Relaxed structures: Fd-3m MgAl2O4(100) on Fd-3m C(100)

1 cell of MgAl2O4(100) on 5 of C(100), with [011] along [01-3]; the film is strained by −1.3% and −1.3% in the plane and +1.5% along its normal. The learned potential PET-MAD placed the film on the substrate, for up to three pairs of terminations. DFT then relaxed up to 6 Å on each side of the interface, with the rest of the substrate held and the rest of the film rigid, and the same atoms of each slab alone.

The strained slab of Fd-3m MgAl2O4(100) alone (18 Al, 9 Mg and 36 O atoms), relaxed in r2SCAN+rVV10:
63
Lattice="2.5165 5.0329 0 -5.0329 2.5165 0 0 0 33.6" pbc="T T F"
O -2.962 4.671 7.178
O -1.022 2.129 7.751
Al -2.129 3.406 7.803
Mg 0.825 2.9 8.363
O -0.849 5.881 9.437
Al -1.558 1.296 9.478
O -2.429 3.109 9.56
O 1.584 4.501 9.58
O 0.257 1.712 9.849
Al -4.151 2.44 9.823
Mg -1.625 4.538 10.626
O -1.533 1.169 11.521
O -4.339 2.509 11.632
Al 0.211 1.878 11.694
Al 1.434 4.395 11.68
O -0.309 3.715 11.796
O -3.058 5.095 11.818
Mg -2.886 1.863 12.714
O 0.265 2.01 13.607
O 1.397 4.282 13.607
Al -0.427 3.775 13.734
Al -2.943 5.033 13.733
O -2.251 3.269 13.86
O -1.12 5.541 13.86
Mg -0.426 0.629 14.756
O -0.549 3.838 15.653
O -2.82 4.97 15.652
Al -2.313 3.145 15.779
Al -1.055 5.662 15.779
O -1.807 1.321 15.904
O -4.079 2.453 15.906
Mg 0.832 3.146 16.802
O -2.378 3.024 17.698
O -0.993 5.785 17.698
Al -1.685 1.259 17.823
Al -4.202 2.517 17.824
O 0.138 1.766 17.951
O 1.523 4.527 17.951
Mg -1.684 4.403 18.846
O -1.562 1.195 19.743
O -4.324 2.58 19.743
Al 0.203 1.888 19.869
Al 1.462 4.404 19.869
O -0.304 3.712 19.996
O -3.065 5.096 19.994
Mg -2.967 1.832 20.884
O 0.268 2.003 21.781
O 1.401 4.285 21.801
Al -0.437 3.767 21.903
Al -2.951 5.06 21.911
O -2.326 3.287 21.968
O -1.147 5.513 22.078
Mg -0.29 0.568 22.96
O -0.601 3.723 23.748
Al -2.39 3.098 23.777
O -1.718 1.376 24.03
O -2.838 4.909 24.035
Al -1.014 5.539 24.116
O -3.985 2.312 24.16
Mg 0.592 3.151 25.218
Al -1.395 1.06 25.773
O -0.16 4.986 25.851
O -0.148 1.91 26.42
